Relaxed surfaces of SiCo5Pt6 (P-3m1)

Miller indices refer to the conventional cell with roughly a = 5.4 Å, c = 6.4 Å. A slab's termination, or an adsorbate's site, needn't be the most stable one. Unless it was free, the lattice is the bulk crystal's, which may come from another functional.

A (0001) slab (10 Co, 12 Pt and 2 Si atoms, net moment 23 μB), relaxed in r2SCAN with the first 8 atoms held:
24
Lattice="5.3832 0 0 -2.6916 4.6619 0 0 0 24.7446" pbc="T T F"
Co 0 3.108 11.133
Pt 1.347 0.778 11.195
Pt 4.036 0.778 11.195
Pt 2.692 3.107 11.195
Pt 0 1.555 13.549
Pt -1.345 3.884 13.549
Pt 1.345 3.884 13.549
Co 2.692 1.554 13.612
Pt 0 1.547 7.126
Pt -1.352 3.889 7.126
Pt 1.352 3.889 7.126
Co 2.692 1.554 7.265
Si 0 0 9.162
Co -1.305 2.354 9.167
Co 1.305 2.354 9.167
Co 0 4.615 9.167
Si 0 0 15.583
Co 2.692 0.047 15.577
Co 1.386 2.308 15.577
Co 3.997 2.308 15.577
Co 0 3.108 17.479
Pt 1.339 0.773 17.619
Pt 4.044 0.773 17.619
Pt 2.692 3.115 17.619
